Relaxed point defects in Hg2ZnS3 (Cmc21)

Each is one defect in a periodic cell, named by the atoms that it adds and removes. Nearby atoms may have rearranged, and its site needn't be the most stable one. Unless it was free, the lattice is the bulk crystal's, which may come from another functional.

Zn in place of one S atom (Hg16S23Zn9, charge -4), loosely relaxed in r2SCAN:
48
Lattice="0 7.0347 -6.6259 0 7.0347 6.6259 12.163 0 0" pbc="T T T"
S 5.792 7.97 -4.289
S 9.867 8.41 -4.088
S 8.446 4.992 -3.934
Hg 3.066 5.981 -3.657
Zn 1.612 7.915 -3.561
Zn 6.38 5.901 -3.417
Hg 7.632 9.345 -3.373
Hg 3.181 9.797 -3.375
Zn 11.775 9.38 -3.206
Hg 11.762 6.522 -2.945
S 12.011 2.57 -1.104
S 6.103 6.021 -1.041
S 12.067 9.581 -0.885
S 1.927 12.76 -0.865
S 6.097 13.019 -0.944
S 7.862 2.258 -0.785
S 10.268 5.802 -0.796
S 4.056 2.133 -0.711
S 4.212 9.17 -0.742
S 7.91 9.363 -0.74
S 10.278 12.874 -0.704
S 1.862 5.652 -0.632
Hg 4.099 4.586 -0.114
Hg 1.989 8.114 -0.113
Hg 3.977 11.592 -0.053
Zn 6.003 1.09 0.026
Hg 10.154 1.327 0.046
Zn 12.089 4.593 0.03
Hg 8.068 4.708 -0.031
Zn 6.093 8.121 0.046
Hg 10.094 8.198 0.031
Zn 0.02 11.705 0.028
Hg 8.054 11.786 0.217
Hg 1.548 1.123 0.552
S 0.207 11.471 2.265
S 12.085 4.434 2.374
S 6.189 8.019 2.381
S 4.881 11.303 2.361
S 4.321 4.977 2.456
S 1.789 8.228 2.514
S 8.017 4.772 2.567
S 10.148 8.27 2.591
Hg 1.973 5.783 3.235
Zn 12.042 9.461 3.207
Hg 7.945 9.658 3.24
Zn 6.212 5.938 3.37
Hg 10.214 5.856 3.393
Hg 3.984 9.122 3.409

Zn in place of one S atom (Hg16S23Zn9, charge -3, atomic moments summing to 0.6 μB), loosely relaxed in r2SCAN:
48
Lattice="0 7.0347 -6.6259 0 7.0347 6.6259 12.163 0 0" pbc="T T T"
S 5.906 8.078 -4.324
Zn 1.777 8.315 -4.198
S 7.956 4.848 -4.052
S 4.061 4.901 -4.023
S 10.218 8.321 -4.033
Hg 10.265 5.86 -3.361
Zn 6.01 5.972 -3.398
Hg 7.882 9.226 -3.387
Hg 3.491 9.809 -3.314
Zn 12.053 9.442 -3.139
Hg 1.524 6.197 -3.03
S 0.086 2.496 -1.061
S 4.43 2.208 -0.982
S 6.12 6.026 -1.029
S 1.926 12.524 -0.997
S 6.139 13.034 -0.968
S 0.025 9.421 -0.862
S 10.29 5.709 -0.764
S 8.058 9.275 -0.78
S 8.12 2.212 -0.683
S 4.328 9.29 -0.713
S 10.302 12.789 -0.721
S 1.96 5.624 -0.465
Zn 6.195 1.085 0.012
Hg 10.422 1.202 0.01
Hg 4.218 4.451 0.007
Zn 12.149 4.529 0.012
Hg 8.021 4.693 -0.013
Hg 2.194 8.124 -0.02
Zn 6.181 8.121 -0.018
Zn 0.04 11.603 -0.048
Hg 8.083 11.696 0.018
Hg 2.247 0.913 0.098
Hg 10.194 8.127 0.052
Hg 4.094 11.706 0.101
S 12.053 11.429 2.245
S 6.259 8.097 2.315
S 12.083 4.456 2.363
S 4.337 5.132 2.445
S 7.994 4.723 2.568
S 10.249 8.23 2.608
S 1.937 8.345 2.561
Hg 1.957 5.862 3.116
Hg 4.234 9.503 3.113
Hg 10.163 5.802 3.345
Zn 6.233 6.015 3.338
Zn 12.148 9.39 3.268
Hg 8.111 9.478 3.39

One Hg vacancy (Hg15S24Zn8, charge -2), relaxed in r2SCAN:
47
Lattice="0 7.0347 -6.6259 0 7.0347 6.6259 12.163 0 0" pbc="T T T"
S 6.052 8.044 -4.297
S 1.856 8.296 -4.301
S 4.186 4.745 -4.066
S 10.262 8.293 -4.068
S 7.978 4.768 -4.043
Hg 1.993 6.003 -3.351
Hg 3.921 9.322 -3.366
Zn 0.071 9.387 -3.362
Hg 10.247 5.833 -3.346
Zn 6.061 5.918 -3.332
Hg 8.024 9.334 -3.332
S 0.178 2.487 -0.972
S 6.046 6.022 -0.973
S 0.027 9.534 -1.003
S 1.912 5.775 -0.765
S 10.267 5.775 -0.753
S 4.206 9.323 -0.774
S 4.075 2.12 -0.657
S 8.036 2.218 -0.716
S 7.983 9.298 -0.741
S 10.27 12.807 -0.73
S 1.839 12.999 -0.668
Zn 0.013 4.576 -0.061
Zn 0.073 11.676 -0.054
Zn 6.06 1.161 -0.046
Hg 10.425 1.256 -0.048
Hg 4.071 4.516 -0.031
Hg 8.025 4.688 -0.032
Hg 2.023 8.203 0.036
Zn 6.074 8.155 -0.012
Hg 10.22 8.231 0
Hg 3.921 11.795 -0.038
Hg 8.032 11.778 -0.003
S 0.024 4.514 2.314
S 6.052 8.043 2.334
S 0.035 11.543 2.311
S 4.18 4.782 2.56
S 7.984 4.776 2.563
S 1.886 8.284 2.565
S 10.27 8.291 2.575
Hg 10.242 5.815 3.325
Zn 6.075 5.912 3.304
Hg 8.025 9.333 3.34
Zn 0.003 9.456 3.368
Hg 1.977 5.84 3.474
Hg 4.065 9.374 3.492
S 6.057 6.024 5.652

One Hg vacancy (Hg15S24Zn8), relaxed in r2SCAN:
47
Lattice="0 7.0347 -6.6259 0 7.0347 6.6259 12.163 0 0" pbc="T T T"
S 6.023 7.993 -4.313
S 1.788 8.328 -4.304
S 0.005 4.541 -4.249
S 4.188 4.642 -4.072
S 10.229 8.341 -4.056
S 8.003 4.765 -3.992
Hg 2.117 6.025 -3.52
Zn 6.042 5.868 -3.356
Hg 3.908 9.193 -3.396
Zn 0.021 9.437 -3.351
Hg 10.226 5.925 -3.284
Hg 7.969 9.332 -3.325
S 6.064 6.04 -0.997
S 12.138 9.545 -0.991
S 6.326 12.928 -1.035
S 0.129 2.453 -0.913
S 1.846 5.798 -0.876
S 3.799 1.453 -0.771
S 8.01 9.262 -0.751
S 4.176 9.354 -0.803
S 10.316 12.913 -0.756
S 7.834 2.209 -0.725
S 10.288 5.708 -0.715
Hg 4.207 11.795 -0.103
Zn 6.016 0.908 -0.044
Hg 10.254 1.413 -0.009
Zn 0.045 4.543 0.015
Hg 8.033 4.653 -0.027
Hg 1.98 8.238 -0.028
Zn 6.084 8.201 -0.034
Hg 10.186 8.112 0.051
Hg 8.226 11.67 0.094
Hg 3.987 5.225 0.204
Zn 11.685 11.414 0.187
S 6.034 8.02 2.307
S 0.154 4.582 2.401
S 8.045 4.742 2.528
S 1.767 8.347 2.497
S 4.242 4.718 2.605
S 10.231 8.293 2.607
Hg 10.264 5.799 3.282
Zn 6.167 5.889 3.258
Hg 7.996 9.322 3.336
Hg 2.089 5.985 3.435
Hg 3.986 9.272 3.381
Zn 12.071 9.49 3.439
S 2.646 6.753 5.906

One Hg vacancy (Hg15S24Zn8, charge +2), relaxed in r2SCAN:
47
Lattice="0 7.0347 -6.6259 0 7.0347 6.6259 12.163 0 0" pbc="T T T"
S 12.1 4.648 -4.329
S 6.102 7.939 -4.291
S 10.292 8.288 -4.186
S 8.009 4.801 -4.07
S 4.326 4.556 -3.979
Hg 2.083 5.213 -3.288
Zn 6.115 5.86 -3.251
Hg 8.126 9.296 -3.315
Hg 4.607 9.584 -3.288
Hg 10.125 5.93 -3.201
Zn 11.64 9.767 -3.191
S 0.034 2.593 -1.049
S 12.136 9.727 -0.984
S 6.2 12.955 -0.986
S 6.103 5.99 -0.934
S 1.832 5.811 -0.836
S 4.165 9.205 -0.822
S 7.942 9.33 -0.768
S 10.347 12.96 -0.785
S 3.936 1.785 -0.658
S 7.822 2.256 -0.733
S 10.228 5.877 -0.7
S 2.209 12.859 -0.692
Hg 10.209 1.426 -0.213
Zn 12.08 4.632 -0.091
Hg 1.868 8.258 -0.134
Zn 6.047 0.96 0.004
Zn 6.098 8.141 -0.009
Hg 10.14 8.311 0.038
Hg 8.268 11.757 0.001
Zn 0.036 11.857 -0.012
Hg 8.1 4.659 0.06
Hg 4.45 11.537 0.116
S 2.441 0.673 0.196
Hg 4.027 5.184 0.172
S 12.155 4.593 2.281
S 6.072 8.02 2.335
S 1.719 8.368 2.434
S 7.958 4.73 2.593
S 4.078 4.843 2.645
S 10.176 8.355 2.559
Zn 6.087 5.908 3.3
Hg 10.122 5.925 3.278
Hg 3.979 9.016 3.336
Zn 11.992 9.556 3.318
Hg 1.759 6.041 3.39
Hg 7.98 9.432 3.353

One Hg vacancy (Hg15S24Zn8, charge +4), loosely relaxed in r2SCAN:
47
Lattice="0 7.0347 -6.6259 0 7.0347 6.6259 12.163 0 0" pbc="T T T"
S 1.893 7.406 -6.055
S 12.086 4.598 -4.3
S 6.143 7.979 -4.269
S 8.019 4.84 -4.104
S 10.361 8.266 -4.128
S 4.292 4.704 -4.038
Hg 2.039 5.238 -3.27
Hg 8.193 9.294 -3.287
Hg 4.668 9.681 -3.325
Zn 6.151 5.869 -3.246
Hg 10.133 5.889 -3.181
Zn 11.749 9.745 -3.194
S 0.057 2.592 -1.055
S 12.1 9.561 -0.977
S 6.186 5.999 -0.945
S 8.103 2.329 -0.775
S 1.904 5.778 -0.818
S 4.251 9.274 -0.838
S 8.021 9.349 -0.765
S 10.32 12.818 -0.799
S 10.282 5.798 -0.695
S 1.952 12.702 -0.655
S 2.02 1.998 -0.526
Hg 1.965 8.269 -0.338
Zn 6.191 8.157 -0.069
Hg 10.228 1.103 -0.029
Zn 0.003 4.723 0.026
Zn 12.11 11.639 0.012
Hg 4.35 11.671 0.03
Hg 8.119 11.768 -0.037
Zn 6.633 0.917 0.144
Hg 10.13 8.211 0.082
Hg 8.132 4.706 0.171
Hg 4.122 5.307 0.192
S 0.105 4.586 2.336
S 6.224 8.055 2.291
S 1.83 8.344 2.364
S 10.262 8.298 2.599
S 7.984 4.732 2.658
S 4.13 4.935 2.658
Hg 4.106 9.187 2.72
Zn 12.126 9.485 3.174
Hg 10.185 5.87 3.263
Zn 6.142 5.974 3.295
Hg 8.109 9.495 3.286
Hg 1.874 6.091 3.419
S 6.101 6.096 5.628

One Hg vacancy (Hg15S24Zn8, charge -1, atomic moments summing to 0.6 μB), loosely relaxed in r2SCAN:
47
Lattice="0 7.0347 -6.6259 0 7.0347 6.6259 12.163 0 0" pbc="T T T"
S 1.769 7.565 -5.179
S 6.094 7.967 -4.332
S 7.984 4.771 -4.052
S 10.246 8.236 -4.104
S 4.182 4.721 -3.99
Zn 6.06 5.847 -3.301
Hg 10.247 5.762 -3.259
Hg 8.071 9.3 -3.316
Hg 4.524 9.593 -3.289
Hg 1.908 6.168 -3.237
Zn 11.753 9.677 -3.241
S 0.206 2.48 -0.999
S 6.076 6.06 -0.964
S 0.09 9.625 -1.009
S 1.932 5.735 -0.825
S 4.153 9.337 -0.79
S 10.26 12.811 -0.773
S 4.047 2.092 -0.661
S 8.035 2.224 -0.721
S 10.258 5.831 -0.711
S 7.986 9.318 -0.742
S 1.858 13.212 -0.191
Zn 6.055 1.163 -0.097
Hg 10.451 1.241 -0.116
Hg 4.216 4.484 -0.095
Zn 12.136 4.568 -0.122
Hg 8.04 4.676 -0.006
Zn 6.065 8.195 -0.001
Hg 10.261 8.318 0.024
Hg 8.023 11.809 -0.002
Hg 2.018 8.072 0.094
Zn 0 11.735 0.063
Hg 4.026 11.776 0.105
S 0.065 4.523 2.257
S 6.056 8.031 2.328
S 12.101 11.476 2.351
S 4.114 4.837 2.506
S 7.97 4.735 2.581
S 10.241 8.258 2.578
S 1.898 8.355 2.552
Hg 10.238 5.804 3.264
Zn 6.058 5.901 3.273
Hg 8.013 9.359 3.335
Zn 12.121 9.423 3.358
Hg 4.129 9.377 3.499
Hg 1.939 6.009 3.702
S 6.029 6.017 5.622

One Hg vacancy (Hg15S24Zn8, charge +1, atomic moments summing to 0.6 μB), relaxed in r2SCAN:
47
Lattice="0 7.0347 -6.6259 0 7.0347 6.6259 12.163 0 0" pbc="T T T"
S 1.808 8.339 -4.379
S 6.038 8.015 -4.257
S 12.139 4.521 -4.238
S 4.153 4.752 -4.015
S 7.985 4.759 -3.985
S 10.219 8.331 -4.042
Hg 1.964 6.059 -3.484
Hg 3.897 9.147 -3.352
Zn 0.031 9.401 -3.376
Zn 6.073 5.893 -3.307
Hg 10.188 5.925 -3.275
Hg 8.003 9.367 -3.275
S 6.082 6.032 -0.957
S 12.104 9.543 -1.016
S 6.356 12.928 -0.997
S 3.909 1.369 -0.902
S 0.156 2.429 -0.903
S 1.835 5.795 -0.853
S 4.147 9.335 -0.773
S 7.858 2.216 -0.709
S 10.271 5.704 -0.722
S 7.995 9.266 -0.718
S 10.334 12.931 -0.73
Hg 1.904 8.25 -0.052
Hg 10.266 1.44 0.024
Zn 0.007 4.526 -0.015
Hg 8.049 4.647 0.017
Zn 6.071 8.192 -0.025
Zn 6.122 0.89 0.056
Hg 10.159 8.094 0.053
Hg 4.395 11.723 0.058
Hg 8.287 11.66 0.111
Hg 4.003 5.252 0.196
Zn 11.687 11.405 0.185
S 6.043 8.027 2.335
S 0.045 4.546 2.367
S 1.742 8.37 2.501
S 4.216 4.72 2.633
S 8.007 4.758 2.556
S 10.222 8.284 2.603
Hg 2.023 5.956 3.082
Hg 3.993 9.332 3.094
Hg 10.212 5.818 3.334
Zn 6.138 5.9 3.298
Hg 8.027 9.341 3.365
Zn 12.02 9.488 3.47
S 2.819 6.756 5.76

One Hg vacancy (Hg15S24Zn8, charge +3, atomic moments summing to 0.7 μB), relaxed in r2SCAN:
47
Lattice="0 7.0347 -6.6259 0 7.0347 6.6259 12.163 0 0" pbc="T T T"
S 12.093 4.615 -4.285
S 6.084 7.948 -4.285
S 10.288 8.281 -4.162
S 8 4.813 -4.067
S 4.297 4.591 -3.982
Hg 2.063 5.21 -3.258
Zn 6.11 5.861 -3.25
Hg 8.119 9.299 -3.303
Hg 4.607 9.589 -3.253
Hg 10.114 5.929 -3.195
Zn 11.638 9.752 -3.163
S 0.043 2.531 -1.003
S 12.12 9.716 -0.958
S 6.182 12.983 -0.983
S 6.127 6.002 -0.94
S 3.902 1.807 -0.757
S 1.843 5.797 -0.806
S 4.168 9.25 -0.786
S 7.971 9.309 -0.759
S 10.314 12.941 -0.768
S 7.829 2.274 -0.726
S 10.27 5.816 -0.693
S 2.114 12.964 -0.717
Hg 10.17 1.36 -0.156
Hg 1.866 8.265 -0.19
S 2.328 0.821 0.024
Zn 6.079 0.967 0.028
Zn 12.132 4.603 -0.027
Zn 6.113 8.146 -0.016
Hg 8.238 11.726 0.015
Zn 12.138 11.825 0.038
Hg 8.111 4.677 0.085
Hg 10.153 8.251 0.062
Hg 4.448 11.592 0.124
Hg 4.063 5.203 0.153
S 12.136 4.582 2.319
S 6.139 8.014 2.328
S 1.742 8.355 2.421
S 7.952 4.724 2.607
S 4.099 4.844 2.629
S 10.197 8.346 2.585
Hg 4.027 9.031 3.132
Zn 6.092 5.913 3.304
Hg 10.093 5.929 3.294
Hg 1.816 5.996 3.27
Zn 12.04 9.506 3.322
Hg 8.015 9.458 3.362

One interstitial S atom (Hg16S25Zn8, charge -2), relaxed in r2SCAN:
49
Lattice="0 7.0347 -6.6259 0 7.0347 6.6259 12.163 0 0" pbc="T T T"
S 0.004 4.815 -4.253
S 6.077 8.219 -4.296
S 1.978 8.252 -4.102
S 10.186 8.269 -4.109
S 4.371 4.835 -3.921
S 7.805 4.841 -3.916
Hg 10.035 5.834 -3.461
Hg 2.138 5.814 -3.448
Zn 6.085 6.172 -3.261
Zn 0.003 9.151 -3.248
Hg 8.075 9.446 -3.234
Hg 4.071 9.455 -3.239
S 0 2.443 -1.121
S 0 9.425 -0.971
S 6.08 6.057 -0.903
S 6.072 12.991 -0.911
S 1.869 5.672 -0.78
S 10.288 5.665 -0.789
S 4.175 9.234 -0.762
S 7.992 9.249 -0.758
S 1.934 12.679 -0.755
S 10.224 12.672 -0.759
S 4.171 2.198 -0.69
S 7.996 2.192 -0.683
Hg 10.303 1.015 -0.05
Hg 1.866 1.027 -0.044
Zn 6.081 1.039 0
Zn -0.001 4.458 0
Hg 4.104 4.676 -0.035
Hg 8.047 4.672 -0.039
Zn 6.088 8.221 -0.015
Zn 12.16 11.568 0.007
Hg 1.867 7.885 0.24
Hg 10.279 7.869 0.245
Hg 4.066 11.581 0.199
Hg 8.065 11.613 0.192
S 2.128 9.504 2.041
S 10.05 9.516 2.024
S 0.016 4.055 2.232
S 6.1 8.035 2.363
S 4.178 4.86 2.563
S 8 4.853 2.562
S 0.004 7.198 2.75
Zn 0.007 9.5 3.149
Hg 1.913 5.723 3.191
Hg 10.262 5.72 3.176
Zn 6.09 5.951 3.401
Hg 4.084 9.16 3.433
Hg 8.118 9.18 3.45

One interstitial S atom (Hg16S25Zn8), relaxed in r2SCAN:
49
Lattice="0 7.0347 -6.6259 0 7.0347 6.6259 12.163 0 0" pbc="T T T"
S 5.967 8.033 -4.385
S 0.069 4.539 -4.268
S 7.956 4.836 -4.153
S 4.179 4.826 -4.066
S 2.017 8.312 -4.113
Hg 1.983 5.921 -3.26
Zn 6.076 5.955 -3.342
S 10.633 8.101 -3.284
Hg 4.115 9.486 -3.33
Hg 7.577 9.583 -3.255
Hg 10.161 5.557 -3.244
Zn 0.321 9.485 -3.142
S 12.115 2.508 -1.059
S 7.891 2.327 -0.951
S 6.106 6.088 -1.022
S 10.301 12.682 -0.889
S 4.157 2.347 -0.756
S 7.981 9.344 -0.787
S 4.212 9.357 -0.782
S 0.226 9.637 -0.828
S 10.259 5.719 -0.659
S 1.872 5.774 -0.723
S 1.925 12.903 -0.716
Hg 10.099 0.967 -0.308
Hg 10.296 8.254 -0.25
Zn 6.063 1.206 -0.092
Hg 1.929 1.305 -0.065
Zn 6.091 8.201 -0.06
Hg 8 11.806 -0.09
Zn 12.159 4.57 0.01
Hg 8.013 4.651 0.022
Hg 4.147 4.789 -0.024
Zn 0.076 11.756 0.049
Hg 4.107 11.782 0.013
Hg 2.111 8.177 0.092
S 9.691 2.113 1.871
S 6.012 8.151 2.265
S 0.05 4.467 2.358
S 10.284 8.317 2.417
S 4.172 4.863 2.54
S 7.872 4.967 2.553
S 1.926 8.275 2.614
Hg 10.205 5.859 3.116
Hg 8.075 9.374 3.131
Zn 0.017 9.42 3.237
Zn 6.001 6.081 3.277
Hg 4.084 9.457 3.329
Hg 1.925 5.83 3.355
S 6.041 6.106 5.61

One interstitial S atom (Hg16S25Zn8, charge +2), loosely relaxed in r2SCAN:
49
Lattice="0 7.0347 -6.6259 0 7.0347 6.6259 12.163 0 0" pbc="T T T"
S 10.702 7.967 -4.526
S 5.878 8.029 -4.191
S 4.122 4.805 -4.053
S 1.966 8.282 -4.093
S 7.868 4.79 -3.99
Zn 0.105 9.435 -3.42
Hg 10.111 5.689 -3.284
Hg 1.931 5.845 -3.294
Zn 5.959 5.92 -3.235
Hg 3.964 9.547 -3.221
Hg 7.487 9.477 -2.989
S 0.263 2.6 -1.106
S 0.054 9.513 -1.089
S 5.971 6.077 -0.928
S 10.181 12.582 -0.856
S 10.178 5.733 -0.754
S 1.812 5.79 -0.758
S 4.399 2.381 -0.746
S 4.197 9.378 -0.705
S 1.826 12.878 -0.746
S 8.001 9.355 -0.595
S 8.349 2.138 -0.181
Hg 10.314 8.192 -0.115
Zn 12.161 11.599 -0.071
Hg 2.308 1.216 0.02
Zn 12.091 4.644 -0.008
Hg 2.034 8.212 -0.034
Zn 6.046 8.191 0.034
Hg 4.015 11.805 0.028
Hg 3.972 4.751 0.083
Hg 7.901 4.89 0.078
Hg 7.834 11.881 0.072
Zn 6.192 1.184 0.169
S 9.337 2.403 1.642
S 12.135 4.522 2.306
S 12.134 11.599 2.26
S 6.011 8.167 2.373
S 10.341 8.228 2.523
S 1.906 8.301 2.509
S 4.111 4.891 2.613
S 7.742 4.896 2.64
Hg 8.171 9.334 2.808
Hg 10.057 5.677 3.162
Zn 0.06 9.498 3.176
Hg 1.869 5.903 3.34
Hg 4.003 9.449 3.348
Zn 5.942 6.101 3.377
S 5.984 6.173 5.705
Hg 11.022 7.761 5.881

One interstitial S atom (Hg16S25Zn8, charge +4), loosely relaxed in r2SCAN:
49
Lattice="0 7.0347 -6.6259 0 7.0347 6.6259 12.163 0 0" pbc="T T T"
S 6.081 7.953 -4.345
S 1.908 8.398 -4.142
S 10.248 8.412 -4.148
S 4.131 4.748 -4.012
S 8.017 4.752 -4.016
Hg 1.916 5.959 -3.419
Hg 10.223 5.978 -3.426
Zn 6.074 5.878 -3.348
Hg 4.185 9.206 -3.257
Hg 7.966 9.212 -3.25
Zn 12.161 9.107 -3.18
S 0.012 2.692 -0.999
S 6.079 6.063 -1.029
S 0.002 9.569 -0.967
S 1.921 5.847 -0.87
S 10.24 5.839 -0.877
S 4.195 2.243 -0.75
S 7.979 2.243 -0.752
S 4.201 9.349 -0.729
S 7.976 9.343 -0.725
S 1.926 12.887 -0.563
S 10.248 12.898 -0.586
Hg 4.081 4.742 -0.235
Hg 8.071 4.742 -0.241
Hg 2.029 8.243 -0.153
Hg 1.921 1.351 -0.08
Hg 10.257 1.364 -0.087
Zn 0 4.865 -0.127
Zn 6.085 8.167 -0.067
Hg 10.149 8.23 -0.148
Zn 12.161 11.689 -0.103
Zn 6.089 1.084 -0.031
Hg 4.295 11.748 0.127
Hg 7.907 11.741 0.122
S 12.152 11.645 2.228
S 0.003 4.977 2.263
S 6.076 7.943 2.269
S 4.304 4.593 2.359
S 7.865 4.595 2.359
S 1.644 8.028 2.527
S 10.538 8.025 2.529
S 0.008 6.845 3.061
Zn 6.085 5.805 3.223
Zn 0.008 9.699 3.321
Hg 4.44 9.459 3.418
Hg 7.705 9.462 3.419
Hg 2.749 5.403 3.908
Hg 9.422 5.407 3.897
S 6.097 6.035 5.551

One interstitial S atom (Hg16S25Zn8, charge -1, atomic moments summing to 0.7 μB), loosely relaxed in r2SCAN:
49
Lattice="0 7.0347 -6.6259 0 7.0347 6.6259 12.163 0 0" pbc="T T T"
S 12.16 4.791 -4.251
S 6.081 8.178 -4.281
S 1.951 8.299 -4.102
S 10.206 8.316 -4.11
S 4.321 4.825 -3.945
S 7.842 4.828 -3.935
Hg 10.054 5.876 -3.461
Hg 2.105 5.849 -3.445
Zn 6.081 6.108 -3.274
Zn 0 9.209 -3.225
Hg 4.089 9.432 -3.249
Hg 8.054 9.439 -3.24
S 0.003 2.424 -1.116
S 12.156 9.439 -0.96
S 6.079 6.049 -0.919
S 6.077 13.008 -0.922
S 1.884 5.667 -0.798
S 10.274 5.659 -0.809
S 4.173 9.242 -0.758
S 7.994 9.249 -0.752
S 4.176 2.207 -0.68
S 7.99 2.199 -0.678
S 1.93 12.686 -0.724
S 10.225 12.681 -0.729
Zn 12.161 4.487 -0.061
Hg 1.899 1.046 -0.042
Zn 6.081 1.049 0.015
Hg 10.273 1.036 -0.049
Hg 4.116 4.68 -0.033
Hg 8.033 4.672 -0.034
Zn 6.085 8.205 -0.022
Zn 12.159 11.566 0.023
Hg 1.903 7.917 0.143
Hg 10.241 7.875 0.179
Hg 4.113 11.6 0.166
Hg 8.027 11.612 0.174
S 2.092 9.387 2.102
S 10.083 9.409 2.075
S 0.013 4.139 2.207
S 6.098 8.046 2.351
S 4.198 4.846 2.561
S 7.992 4.852 2.559
S 0.022 7.104 2.695
Zn 0.003 9.497 3.165
Hg 1.982 5.703 3.288
Hg 10.218 5.702 3.281
Zn 6.094 5.964 3.388
Hg 4.122 9.199 3.447
Hg 8.082 9.206 3.454

One interstitial S atom (Hg16S25Zn8, charge +1, atomic moments summing to 0.7 μB), relaxed in r2SCAN:
49
Lattice="0 7.0347 -6.6259 0 7.0347 6.6259 12.163 0 0" pbc="T T T"
S 5.963 8.018 -4.361
S 0.037 4.574 -4.284
S 4.173 4.807 -4.071
S 7.927 4.821 -4.132
S 2.031 8.301 -4.104
S 10.69 8.087 -3.491
Hg 2.003 5.9 -3.26
Zn 6.047 5.942 -3.317
Hg 4.108 9.488 -3.312
Zn 0.349 9.529 -3.19
Hg 7.517 9.544 -3.168
Hg 10.12 5.41 -3.148
S 0.044 2.548 -1.058
S 6.092 6.081 -1.001
S 7.902 2.327 -0.928
S 0.15 9.635 -0.88
S 4.192 2.336 -0.757
S 4.213 9.347 -0.771
S 10.274 12.776 -0.828
S 1.879 5.792 -0.728
S 8.001 9.346 -0.737
S 1.914 12.876 -0.734
Hg 10.158 1.154 -0.616
S 10.248 5.746 -0.644
Hg 10.284 8.263 -0.178
Zn 6.075 1.168 -0.062
Hg 8.011 11.842 -0.068
Hg 2.004 1.242 -0.043
Zn 0.007 4.618 0.014
Hg 7.981 4.685 0.04
Hg 4.126 4.769 -0.01
Zn 6.089 8.193 -0.041
Zn 0.036 11.772 0.02
Hg 4.099 11.767 0.013
Hg 2.085 8.196 0.056
S 9.632 2.114 1.854
S 0.061 4.508 2.348
S 6.014 8.107 2.282
S 4.176 4.853 2.546
S 10.291 8.303 2.469
S 7.897 4.9 2.579
S 1.924 8.302 2.582
Hg 8.047 9.359 3.093
Hg 10.212 5.822 3.176
Zn 0.031 9.448 3.214
Hg 1.961 5.879 3.339
Zn 6.015 6.04 3.293
Hg 4.089 9.441 3.332
S 6.039 6.087 5.622

One interstitial S atom (Hg16S25Zn8, charge +3, atomic moments summing to 0.7 μB), relaxed in r2SCAN:
49
Lattice="0 7.0347 -6.6259 0 7.0347 6.6259 12.163 0 0" pbc="T T T"
S 5.85 7.86 -4.406
S 0.079 4.562 -4.258
S 4.132 4.672 -4.087
S 7.964 4.74 -4.139
S 1.744 8.245 -4.093
S 9.992 9.098 -4.083
Zn 6.002 5.769 -3.386
Hg 3.873 9.315 -3.305
Zn 0.115 9.635 -3.278
Hg 2.06 5.862 -3.237
Hg 10.178 5.273 -3.116
Hg 7.325 8.767 -2.78
S 5.957 6.105 -1.053
S 0.136 2.591 -0.962
S 0.057 9.614 -0.972
S 8.034 2.17 -0.873
S 4.25 9.298 -0.782
S 4.247 2.273 -0.727
S 1.886 5.888 -0.734
S 1.965 12.819 -0.715
S 10.187 5.676 -0.647
S 8.07 9.278 -0.584
S 10.377 12.936 -0.6
Hg 7.76 4.583 -0.488
Zn 6.136 1.105 -0.091
Hg 10.3 1.372 -0.123
Hg 10.407 8.118 -0.128
Hg 8.14 11.825 -0.126
Hg 2.071 1.171 -0.002
Zn 0.057 4.702 0.025
Hg 3.984 4.696 -0.032
Zn 0.082 11.698 0.049
Hg 4.142 11.702 0.006
Zn 6.077 8.158 0.08
Hg 2.056 8.311 0.059
S 7.419 4.175 2.268
S 0.319 4.666 2.357
S 6.078 7.973 2.365
S 9.415 4.015 2.466
S 4.297 4.669 2.519
S 10.376 8.344 2.487
S 1.942 8.295 2.585
Hg 8.09 9.265 3.12
Zn 6.044 5.918 3.348
Zn 0.1 9.479 3.312
Hg 2.326 5.934 3.408
Hg 4.121 9.337 3.377
Hg 10.967 6.234 3.628
S 6.122 5.995 5.625
